Relaxed structures: P-3m1 SrMg2As2(10-11) on Pnma CsPbBr3(010)

4 cells of SrMg2As2(10-11) on 2 of CsPbBr3(010), with [1-210] along [100]; the film is strained by −4.3% and −4.5% in the plane and +1.9% along its normal. The learned potential PET-MAD placed the film on the substrate, for up to three pairs of terminations. DFT then relaxed up to 6 Å on each side of the interface, with the rest of the substrate held and the rest of the film rigid, and the same atoms of each slab alone.

The interface (48 As, 48 Br, 16 Cs, 48 Mg, 16 Pb and 24 Sr atoms), relaxed in r2SCAN+rVV10:
200
Lattice="0 8.429 0 -15.877 0 0 0 0 56" pbc="T T F"
Br -15.543 0.029 6.989
Br -7.605 0.029 6.989
Br -12.255 4.257 6.994
Br -4.316 4.257 6.994
Cs -7.968 3.66 7.276
Cs -0.029 3.66 7.276
Cs -11.866 7.874 7.276
Cs -3.928 7.874 7.276
Br -10.392 1.664 9.595
Br -2.453 1.664 9.595
Br -9.453 5.88 9.598
Br -1.514 5.88 9.598
Pb -11.917 4.213 9.916
Pb -3.979 4.213 9.916
Pb -15.866 8.424 9.912
Pb -7.927 8.424 9.912
Br -14.374 2.573 10.386
Br -6.435 2.573 10.386
Br -13.409 6.785 10.385
Br -5.47 6.785 10.385
Cs -12.086 0.582 12.948
Cs -4.148 0.582 12.948
Br -11.395 4.184 12.948
Br -3.457 4.184 12.948
Cs -15.698 4.796 12.948
Cs -7.76 4.796 12.948
Br -8.451 8.398 12.948
Br -0.513 8.398 12.948
Br -14.37 2.561 15.479
Br -6.432 2.561 15.479
Br -13.414 6.776 15.479
Br -5.476 6.776 15.479
Pb -7.939 0 15.887
Pb 0 0 15.887
Pb -11.908 4.215 15.887
Pb -3.969 4.215 15.887
Br -10.401 1.653 16.295
Br -2.463 1.653 16.295
Br -9.445 5.868 16.295
Br -1.507 5.868 16.295
Br -15.364 0.031 18.826
Br -7.426 0.031 18.826
Cs -8.117 3.633 18.826
Cs -0.179 3.633 18.826
Br -12.42 4.245 18.826
Br -4.482 4.245 18.826
Cs -11.729 7.847 18.826
Cs -3.791 7.847 18.826
Br -10.401 1.653 21.357
Br -2.463 1.653 21.357
Br -9.445 5.868 21.357
Br -1.507 5.868 21.357
Pb -7.939 0 21.765
Pb 0 0 21.765
Pb -11.908 4.215 21.765
Pb -3.969 4.215 21.765
Br -14.37 2.561 22.174
Br -6.432 2.561 22.174
Br -13.414 6.776 22.174
Br -5.476 6.776 22.174
Cs -11.97 0.389 24.608
Cs -3.99 0.723 24.561
Cs -7.706 4.815 24.584
Br -11.34 4.074 24.682
Br -3.672 4.408 24.684
Br -0.351 8.419 24.745
Cs -15.861 4.684 24.758
Br -8.286 8.411 24.768
Br -13.934 2.225 27.229
Br -5.339 7.346 27.301
Br -13.764 6.243 27.407
Br -6.405 2.69 27.458
Br -2.013 2.497 27.614
Pb -11.645 4.04 27.709
Pb -4.067 4.732 27.702
Br -10.583 1.25 27.876
Br -9.124 5.635 27.861
Br -1.73 6.366 27.895
Pb -0.123 0.365 28.022
Pb -8.039 8.345 28.035
Mg -13.341 1.274 29.868
Mg -13.704 5.613 29.948
Mg -5.834 3.109 29.972
Mg -5.424 7.522 29.981
As -12.246 3.481 30.64
As -4.357 5.262 30.635
Sr -2.024 3.258 30.732
As -4.274 1.198 30.774
As -12.23 7.573 30.778
Sr -9.98 5.503 30.908
As -15.746 1.13 30.956
Sr -10.077 1.269 31.008
Sr -2.119 7.434 30.955
As -7.811 7.617 31.026
As -15.847 5.412 31.325
As -7.953 3.305 31.356
Mg -14.555 3.324 31.972
Mg -6.64 5.399 31.988
Mg -6.589 1.226 32.112
Mg -14.529 7.52 32.077
Mg -11.767 3.368 33.349
Mg -3.835 5.365 33.344
Mg -3.85 1.201 33.363
Mg -11.807 7.551 33.374
As -2.57 7.506 34.141
As -10.509 1.232 34.163
As -2.553 3.292 34.155
As -10.495 5.457 34.166
Sr -0.398 1.197 34.429
Sr -8.324 3.33 34.445
Sr -0.383 5.407 34.418
Sr -8.329 7.549 34.438
As -14.069 3.292 34.618
As -6.133 5.441 34.625
As -6.149 1.202 34.721
As -14.098 7.537 34.71
Mg -12.794 1.206 35.462
Mg -4.856 3.313 35.462
Mg -12.794 5.42 35.462
Mg -4.856 7.527 35.462
Mg -10.079 1.218 36.823
Mg -2.141 3.325 36.823
Mg -10.079 5.433 36.823
Mg -2.141 7.54 36.823
As -0.871 1.218 37.629
As -8.81 3.326 37.629
As -0.871 5.433 37.629
As -8.81 7.54 37.629
Sr -6.633 1.21 37.866
Sr -14.571 3.317 37.866
Sr -6.633 5.425 37.866
Sr -14.571 7.532 37.866
As -12.394 1.204 38.107
As -4.455 3.311 38.107
As -12.394 5.418 38.107
As -4.455 7.526 38.107
Mg -3.187 1.206 38.914
Mg -11.125 3.313 38.914
Mg -3.187 5.42 38.914
Mg -11.125 7.527 38.914
Mg -0.472 1.218 40.275
Mg -8.41 3.325 40.275
Mg -0.472 5.433 40.275
Mg -8.41 7.54 40.275
As -7.141 1.218 41.081
As -15.079 3.326 41.081
As -7.141 5.433 41.081
As -15.079 7.54 41.081
Sr -12.902 1.21 41.318
Sr -4.964 3.317 41.318
Sr -12.902 5.425 41.318
Sr -4.964 7.532 41.318
As -2.786 1.204 41.559
As -10.725 3.311 41.559
As -2.786 5.418 41.559
As -10.725 7.526 41.559
Mg -9.456 1.206 42.366
Mg -1.518 3.313 42.366
Mg -9.456 5.42 42.366
Mg -1.518 7.527 42.366
Mg -6.741 1.218 43.727
Mg -14.68 3.325 43.727
Mg -6.741 5.433 43.727
Mg -14.68 7.54 43.727
As -13.384 1.217 44.472
As -5.446 3.324 44.472
As -13.384 5.431 44.472
As -5.446 7.538 44.472
Sr -3.265 1.214 44.738
Sr -11.204 3.321 44.738
Sr -3.265 5.428 44.738
Sr -11.204 7.536 44.738
As -9.025 1.214 45.043
As -1.087 3.321 45.043
As -9.025 5.428 45.043
As -1.087 7.535 45.043
Mg -15.664 1.215 45.836
Mg -7.725 3.322 45.836
Mg -15.664 5.429 45.836
Mg -7.725 7.537 45.836
Mg -12.881 1.215 47.078
Mg -4.943 3.322 47.078
Mg -12.881 5.429 47.078
Mg -4.943 7.537 47.078
As -3.696 1.214 47.933
As -11.634 3.321 47.933
As -3.696 5.429 47.933
As -11.634 7.536 47.933
Sr -9.513 1.214 48.248
Sr -1.575 3.321 48.248
Sr -9.513 5.429 48.248
Sr -1.575 7.536 48.248
As -15.233 1.216 48.507
As -7.295 3.323 48.507
As -15.233 5.43 48.507
As -7.295 7.538 48.507
Mg -5.976 1.217 49.027
Mg -13.915 3.324 49.027
Mg -5.976 5.432 49.027
Mg -13.915 7.539 49.027

The strained slab of P-3m1 SrMg2As2(10-11) alone (48 As, 48 Mg and 24 Sr atoms), relaxed in r2SCAN+rVV10:
120
Lattice="0 8.429 0 -15.877 0 0 0 0 32" pbc="T T F"
Mg -13.548 1.211 6.569
Mg -5.609 3.318 6.569
Mg -13.548 5.425 6.569
Mg -5.609 7.532 6.569
As -4.285 1.211 7.065
As -12.224 3.318 7.064
As -4.285 5.425 7.064
As -12.225 7.533 7.064
Sr -10.013 1.211 7.362
Sr -2.075 3.318 7.362
Sr -10.014 5.426 7.363
Sr -2.075 7.533 7.362
As -15.828 1.211 7.649
As -7.89 3.318 7.649
As -15.828 5.426 7.649
As -7.89 7.533 7.649
Mg -6.633 1.211 8.492
Mg -14.572 3.318 8.492
Mg -6.633 5.426 8.492
Mg -14.572 7.533 8.492
Mg -3.858 1.211 9.749
Mg -11.797 3.318 9.749
Mg -3.858 5.426 9.749
Mg -11.797 7.533 9.749
As -10.507 1.212 10.554
As -2.568 3.319 10.555
As -10.507 5.427 10.554
As -2.568 7.534 10.555
Sr -0.387 1.212 10.841
Sr -8.326 3.319 10.842
Sr -0.387 5.427 10.842
Sr -8.326 7.534 10.841
As -6.138 1.21 11.101
As -14.076 3.317 11.101
As -6.138 5.425 11.101
As -14.076 7.532 11.101
Mg -12.788 1.209 11.87
Mg -4.85 3.316 11.87
Mg -12.788 5.423 11.87
Mg -4.85 7.53 11.87
Mg -10.073 1.221 13.232
Mg -2.135 3.329 13.232
Mg -10.073 5.436 13.232
Mg -2.135 7.543 13.232
As -0.865 1.222 14.037
As -8.804 3.329 14.037
As -0.865 5.436 14.037
As -8.804 7.543 14.037
Sr -6.627 1.213 14.274
Sr -14.565 3.321 14.274
Sr -6.627 5.428 14.274
Sr -14.565 7.535 14.274
As -12.388 1.207 14.515
As -4.449 3.314 14.515
As -12.388 5.421 14.515
As -4.449 7.529 14.515
Mg -3.181 1.209 15.322
Mg -11.119 3.316 15.322
Mg -3.181 5.423 15.322
Mg -11.119 7.53 15.322
Mg -0.466 1.221 16.684
Mg -8.404 3.329 16.684
Mg -0.466 5.436 16.684
Mg -8.404 7.543 16.684
As -7.135 1.222 17.489
As -15.073 3.329 17.489
As -7.135 5.436 17.489
As -15.073 7.543 17.489
Sr -12.896 1.213 17.726
Sr -4.958 3.321 17.726
Sr -12.896 5.428 17.726
Sr -4.958 7.535 17.726
As -2.78 1.207 17.967
As -10.719 3.314 17.967
As -2.78 5.421 17.967
As -10.719 7.529 17.967
Mg -9.45 1.209 18.774
Mg -1.512 3.316 18.774
Mg -9.45 5.423 18.774
Mg -1.512 7.53 18.774
Mg -6.735 1.221 20.136
Mg -14.674 3.329 20.136
Mg -6.735 5.436 20.136
Mg -14.674 7.543 20.136
As -13.378 1.22 20.881
As -5.44 3.327 20.881
As -13.378 5.434 20.881
As -5.44 7.542 20.881
Sr -3.26 1.217 21.147
Sr -11.198 3.324 21.147
Sr -3.26 5.431 21.147
Sr -11.198 7.539 21.147
As -9.02 1.217 21.452
As -1.081 3.324 21.452
As -9.02 5.431 21.452
As -1.081 7.538 21.452
Mg -15.658 1.218 22.244
Mg -7.719 3.325 22.244
Mg -15.658 5.432 22.244
Mg -7.719 7.54 22.244
Mg -12.875 1.218 23.487
Mg -4.937 3.325 23.487
Mg -12.875 5.432 23.487
Mg -4.937 7.54 23.487
As -3.69 1.217 24.342
As -11.628 3.324 24.342
As -3.69 5.432 24.342
As -11.628 7.539 24.342
Sr -9.507 1.217 24.657
Sr -1.569 3.324 24.657
Sr -9.507 5.432 24.657
Sr -1.569 7.539 24.657
As -15.227 1.219 24.916
As -7.289 3.326 24.916
As -15.227 5.433 24.916
As -7.289 7.541 24.916
Mg -5.97 1.22 25.436
Mg -13.909 3.327 25.436
Mg -5.97 5.435 25.436
Mg -13.909 7.542 25.436

The interface (48 As, 48 Br, 16 Cs, 48 Mg, 16 Pb and 24 Sr atoms), relaxed in r2SCAN+rVV10:
200
Lattice="0 8.429 0 -15.877 0 0 0 0 56" pbc="T T F"
Br -14.372 2.503 6.799
Br -6.433 2.503 6.799
Br -13.4 6.724 6.799
Br -5.462 6.724 6.799
Pb -11.95 4.142 7.021
Pb -4.011 4.142 7.021
Pb -15.833 8.354 7.021
Pb -7.895 8.354 7.021
Br -10.271 1.722 7.58
Br -2.333 1.722 7.58
Br -9.568 5.936 7.586
Br -1.63 5.936 7.586
Br -15.362 0.004 9.847
Br -7.423 0.004 9.847
Cs -8.109 3.653 9.898
Cs -0.171 3.653 9.898
Br -12.42 4.221 9.851
Br -4.482 4.221 9.851
Cs -11.724 7.87 9.896
Cs -3.786 7.87 9.896
Br -10.401 1.653 12.444
Br -2.463 1.653 12.444
Br -9.445 5.868 12.444
Br -1.507 5.868 12.444
Pb -7.939 0 12.852
Pb 0 0 12.852
Pb -11.908 4.215 12.852
Pb -3.969 4.215 12.852
Br -14.37 2.561 13.26
Br -6.432 2.561 13.26
Br -13.414 6.776 13.26
Br -5.476 6.776 13.26
Cs -12.086 0.582 15.791
Cs -4.148 0.582 15.791
Br -11.395 4.184 15.791
Br -3.457 4.184 15.791
Cs -15.698 4.796 15.791
Cs -7.76 4.796 15.791
Br -8.451 8.398 15.791
Br -0.513 8.398 15.791
Br -14.37 2.561 18.322
Br -6.432 2.561 18.322
Br -13.414 6.776 18.322
Br -5.476 6.776 18.322
Pb -7.939 0 18.73
Pb 0 0 18.73
Pb -11.908 4.215 18.73
Pb -3.969 4.215 18.73
Br -10.401 1.653 19.139
Br -2.463 1.653 19.139
Br -9.445 5.868 19.139
Br -1.507 5.868 19.139
Br -15.364 0.031 21.669
Br -7.426 0.031 21.669
Cs -8.117 3.633 21.669
Cs -0.179 3.633 21.669
Br -12.42 4.245 21.669
Br -4.482 4.245 21.669
Cs -11.729 7.847 21.669
Cs -3.791 7.847 21.669
Br -1.6 5.868 24.075
Br -10.402 1.644 24.175
Br -9.534 5.907 24.227
Br -2.451 1.705 24.37
Pb -7.96 0.018 24.589
Pb -0.053 8.347 24.617
Pb -11.931 4.145 24.71
Pb -4.038 4.256 24.679
Br -14.309 2.387 24.922
Br -6.46 2.56 24.887
Br -5.5 6.822 24.942
Br -13.537 6.636 24.967
Cs -0.154 4.525 27.149
Cs -7.995 4.687 27.273
Cs -12.04 0.392 27.386
Br -8.328 0.212 27.546
Cs -4.183 0.563 27.478
Br -11.623 3.955 27.645
Br -3.812 4.383 27.63
Br -0.495 8.093 27.57
Mg -7.809 0.854 30.078
Mg -15.737 7.347 30.095
Mg -15.576 2.991 30.517
Mg -7.584 5.145 30.706
As -14.383 5.204 30.75
As -14.262 0.893 30.846
As -6.407 2.94 30.778
Sr -4.12 5.091 30.825
As -6.339 7.291 30.845
Sr -12.084 3.105 30.929
As -10.056 0.911 31.332
Sr -12.14 7.2 31.277
Sr -4.2 0.934 31.36
As -2.028 3.004 31.42
As -2.093 7.256 31.362
As -9.95 5.151 31.464
Mg -8.766 2.93 32.231
Mg -0.823 5.196 32.21
Mg -0.784 0.857 32.259
Mg -8.74 7.337 32.26
Mg -13.888 0.941 33.518
Mg -5.984 3.041 33.501
Mg -13.934 5.12 33.49
Mg -5.956 7.21 33.52
As -12.623 3.044 34.309
As -4.684 5.118 34.314
As -12.633 7.231 34.339
As -4.694 0.922 34.361
Sr -10.461 0.926 34.611
Sr -2.496 3.034 34.6
Sr -10.432 5.128 34.604
Sr -2.513 7.227 34.605
As -8.258 3.012 34.849
As -0.32 5.135 34.843
As -0.313 0.909 34.861
As -8.255 7.249 34.862
Mg -6.974 0.914 35.639
Mg -14.912 3.021 35.639
Mg -6.974 5.128 35.639
Mg -14.912 7.236 35.639
Mg -4.259 0.926 37.001
Mg -12.197 3.034 37.001
Mg -4.259 5.141 37.001
Mg -12.197 7.248 37.001
As -10.928 0.927 37.806
As -2.989 3.034 37.806
As -10.928 5.141 37.806
As -2.989 7.248 37.806
Sr -0.812 0.918 38.043
Sr -8.751 3.026 38.043
Sr -0.812 5.133 38.043
Sr -8.751 7.24 38.043
As -6.573 0.912 38.285
As -14.512 3.019 38.285
As -6.573 5.127 38.285
As -14.512 7.234 38.285
Mg -13.243 0.914 39.091
Mg -5.305 3.021 39.091
Mg -13.243 5.128 39.091
Mg -5.305 7.236 39.091
Mg -10.528 0.926 40.453
Mg -2.59 3.034 40.453
Mg -10.528 5.141 40.453
Mg -2.59 7.248 40.453
As -1.32 0.927 41.258
As -9.259 3.034 41.258
As -1.32 5.141 41.258
As -9.259 7.248 41.258
Sr -7.082 0.918 41.495
Sr -15.02 3.026 41.495
Sr -7.082 5.133 41.495
Sr -15.02 7.24 41.495
As -12.843 0.912 41.736
As -4.904 3.019 41.736
As -12.843 5.127 41.736
As -4.904 7.234 41.736
Mg -3.636 0.914 42.543
Mg -11.574 3.021 42.543
Mg -3.636 5.128 42.543
Mg -11.574 7.236 42.543
Mg -0.921 0.926 43.904
Mg -8.859 3.034 43.904
Mg -0.921 5.141 43.904
Mg -8.859 7.248 43.904
As -7.564 0.925 44.65
As -15.502 3.032 44.65
As -7.564 5.139 44.65
As -15.502 7.247 44.65
Sr -13.322 0.922 44.916
Sr -5.383 3.029 44.916
Sr -13.322 5.137 44.916
Sr -5.383 7.244 44.916
As -3.205 0.922 45.221
As -11.144 3.029 45.221
As -3.205 5.136 45.221
As -11.144 7.244 45.221
Mg -9.843 0.923 46.013
Mg -1.905 3.03 46.013
Mg -9.843 5.137 46.013
Mg -1.905 7.245 46.013
Mg -7.061 0.923 47.256
Mg -14.999 3.03 47.256
Mg -7.061 5.138 47.256
Mg -14.999 7.245 47.256
As -13.752 0.922 48.111
As -5.814 3.03 48.111
As -13.752 5.137 48.111
As -5.814 7.244 48.111
Sr -3.693 0.922 48.425
Sr -11.631 3.03 48.425
Sr -3.693 5.137 48.425
Sr -11.631 7.244 48.425
As -9.413 0.924 48.685
As -1.474 3.031 48.685
As -9.413 5.139 48.685
As -1.474 7.246 48.685
Mg -0.156 0.925 49.205
Mg -8.094 3.033 49.205
Mg -0.156 5.14 49.205
Mg -8.094 7.247 49.205
